Relaxed crystal structures

CuInAl4S8 (R3m), relaxed in r2SCAN+rVV10:
{"group": "R3m", "cell": {"a": 7.105, "c": 17.613}, "sites": [["Cu", "3a", 0, 0, 0], ["In", "3a", 0, 0, 0.3695], ["Al", "3a", 0, 0, 0.7499], ["Al", "9b", 0.1572, 0.8428, 0.2097], ["S", "3a", 0, 0, 0.1306], ["S", "3a", 0, 0, 0.6175], ["S", "9b", 0.1606, 0.8394, 0.4654], ["S", "9b", 0.1701, 0.8299, 0.9497]]}

KInS2 (C2/c), relaxed in r2SCAN+rVV10:
{"group": "C2/c", "cell": {"a": 10.996, "b": 10.994, "c": 14.999, "beta": 101.85}, "sites": [["K", "8f", 0.4574, 0.3017, 0.1181], ["K", "8f", 0.2929, 0.0472, 0.3809], ["In", "8f", 0.0992, 0.182, 0.1553], ["In", "8f", 0.1499, 0.4302, 0.348], ["S", "4e", 0, 0.0456, 0.25], ["S", "4e", 0, 0.5657, 0.25], ["S", "8f", 0.201, 0.063, 0.0522], ["S", "8f", 0.2616, 0.3029, 0.2562], ["S", "8f", 0.0433, 0.3149, 0.4492]]}

Tl2InTaS4 (I-42m), relaxed in r2SCAN+rVV10:
{"group": "I-42m", "cell": {"a": 7.648, "c": 7.549}, "sites": [["Ta", "2a", 0, 0, 0], ["In", "2b", 0, 0, 0.5], ["Tl", "4c", 0, 0.5, 0], ["S", "8i", 0.1684, 0.1684, 0.1808]]}

TlInSiS4 (I222), relaxed in r2SCAN+rVV10:
{"group": "I222", "cell": {"a": 7.823, "b": 7.668, "c": 6.169}, "sites": [["Tl", "2a", 0, 0, 0], ["Si", "2b", 0.5, 0, 0], ["In", "2d", 0, 0.5, 0], ["S", "8k", 0.1528, 0.3405, 0.2895]]}

InAlSiS4 (I222), relaxed in r2SCAN+rVV10:
{"group": "I222", "cell": {"a": 7.79, "b": 7.765, "c": 5.736}, "sites": [["In", "2a", 0, 0, 0], ["Si", "2b", 0.5, 0, 0], ["Al", "2d", 0, 0.5, 0], ["S", "8k", 0.1508, 0.3483, 0.2658]]}

CsInSi2S6 (I4/mcm), relaxed in r2SCAN+rVV10:
{"group": "I4/mcm", "cell": {"a": 8.059, "c": 19.336}, "sites": [["Cs", "4a", 0, 0, 0.25], ["In", "4b", 0, 0.5, 0.25], ["Si", "8g", 0, 0.5, 0.081], ["S", "8h", 0.1329, 0.6329, 0], ["S", "16l", 0.8557, 0.3557, 0.1567]]}

CsInSi2S6 (I4/mcm), relaxed in r2SCAN+rVV10:
{"group": "I4/mcm", "cell": {"a": 8.244, "c": 17.775}, "sites": [["Cs", "4a", 0, 0, 0.25], ["In", "4b", 0, 0.5, 0.25], ["Si", "8g", 0, 0.5, 0.0782], ["S", "8h", 0.1394, 0.6394, 0], ["S", "16l", 0.3529, 0.8529, 0.1507]]}

RbInSi2S6 (I4/mcm), relaxed in r2SCAN+rVV10:
{"group": "I4/mcm", "cell": {"a": 7.925, "c": 17.77}, "sites": [["Rb", "4a", 0, 0, 0.25], ["In", "4b", 0, 0.5, 0.25], ["Si", "8g", 0, 0.5, 0.0785], ["S", "8h", 0.1446, 0.6446, 0], ["S", "16l", 0.3467, 0.8467, 0.1512]]}

CsInSiS4 (I222), relaxed in r2SCAN+rVV10:
{"group": "I222", "cell": {"a": 8.505, "b": 8.294, "c": 6.152}, "sites": [["Cs", "2a", 0, 0, 0], ["Si", "2b", 0.5, 0, 0], ["In", "2d", 0, 0.5, 0], ["S", "8k", 0.1404, 0.3522, 0.2892]]}

RbInSiS4 (I222), relaxed in r2SCAN+rVV10:
{"group": "I222", "cell": {"a": 8.102, "b": 7.928, "c": 6.155}, "sites": [["Rb", "2a", 0, 0, 0], ["Si", "2b", 0.5, 0, 0], ["In", "2d", 0, 0.5, 0], ["S", "8k", 0.1473, 0.3453, 0.2891]]}

CsInSiS4 (I-4), relaxed in r2SCAN+rVV10:
{"group": "I-4", "cell": {"a": 8.216, "c": 6.064}, "sites": [["In", "2a", 0, 0, 0], ["Si", "2b", 0, 0, 0.5], ["Cs", "2c", 0, 0.5, 0.25], ["S", "8g", 0.1809, 0.1072, 0.2902]]}

CsInSiS4 (P4/nbm), relaxed in r2SCAN+rVV10:
{"group": "P4/nbm", "origin": 1, "cell": {"a": 8.343, "c": 6.114}, "sites": [["Cs", "2a", 0, 0, 0], ["In", "2c", 0, 0.5, 0], ["Si", "2d", 0, 0.5, 0.5], ["S", "8m", 0.1456, 0.6456, 0.2882]]}

CsInSiS4 (P4/nbm), relaxed in r2SCAN+rVV10:
{"group": "P4/nbm", "origin": 2, "cell": {"a": 8.602, "c": 6.186}, "sites": [["Cs", "2a", 0.25, 0.25, 0], ["In", "2d", 0.75, 0.25, 0.5], ["Si", "2c", 0.75, 0.25, 0], ["S", "8m", 0.1099, 0.8901, 0.2121]]}

CsInSiS4 (C2), relaxed in r2SCAN+rVV10:
{"group": "I2", "cell": {"a": 8.164, "b": 6.118, "c": 8.445, "beta": 92.24}, "sites": [["In", "2a", 0, 0, 0], ["Si", "2a", 0, 0.5013, 0], ["Cs", "2b", 0.5, 0.1114, 0], ["S", "4c", 0.1259, 0.2906, 0.1671], ["S", "4c", 0.8298, 0.7114, 0.114]]}

CsInSiS4 (I222), relaxed in r2SCAN:
{"group": "I222", "cell": {"a": 6.173, "b": 8.516, "c": 8.682}, "sites": [["Cs", "2a", 0, 0, 0], ["In", "2d", 0, 0.5, 0], ["Si", "2c", 0, 0, 0.5], ["S", "8k", 0.2108, 0.1432, 0.6379]]}

RbInSi2S6 (I4/mcm), relaxed in r2SCAN:
{"group": "I4/mcm", "cell": {"a": 8.17, "c": 17.797}, "sites": [["Rb", "4a", 0, 0, 0.25], ["In", "4b", 0, 0.5, 0.25], ["Si", "8g", 0, 0.5, 0.0785], ["S", "8h", 0.1402, 0.6402, 0], ["S", "16l", 0.3513, 0.8513, 0.1512]]}

RbInSi2S6 (P1), relaxed in r2SCAN+rVV10:
{"group": "P1", "cell": {"a": 6.405, "b": 6.142, "c": 6.537, "alpha": 96.58, "beta": 102.2, "gamma": 102.12}, "sites": [["Rb", "1a", 0.424, 0.424, 0.424], ["In", "1a", 0.2305, 0.9465, 0.8152], ["Si", "1a", 0.8281, 0.2266, 0.9567], ["Si", "1a", 0.9668, 0.7911, 0.2308], ["S", "1a", 0.85, 0.0965, 0.2526], ["S", "1a", 0.2834, 0.8486, 0.1751], ["S", "1a", 0.1286, 0.3099, 0.8697], ["S", "1a", 0.5817, 1.0147, 0.7038], ["S", "1a", 0.7144, 0.5338, 1.0028], ["S", "1a", 0.9749, 0.6662, 0.5195]]}

RbInSi2S6 (P32), relaxed in r2SCAN+rVV10:
{"group": "P3_2", "cell": {"a": 9.77, "c": 8.916}, "sites": [["Rb", "3a", 0.0056, 0.6819, 0.424], ["In", "3a", 0.2253, 0.8538, -0.0074], ["Si", "3a", 0.8007, 0.6933, -0.0085], ["Si", "3a", 0.9524, 0.4317, -0.0041], ["S", "3a", 0.7686, 0.4738, 0.0793], ["S", "3a", 0.1805, 0.5944, 0.0721], ["S", "3a", 0.0058, 0.8872, 0.0795], ["S", "3a", 0.4744, 0.073, 0.0944], ["S", "3a", 0.6039, 0.7141, 0.056], ["S", "3a", 0.899, 0.2016, 0.0812]]}
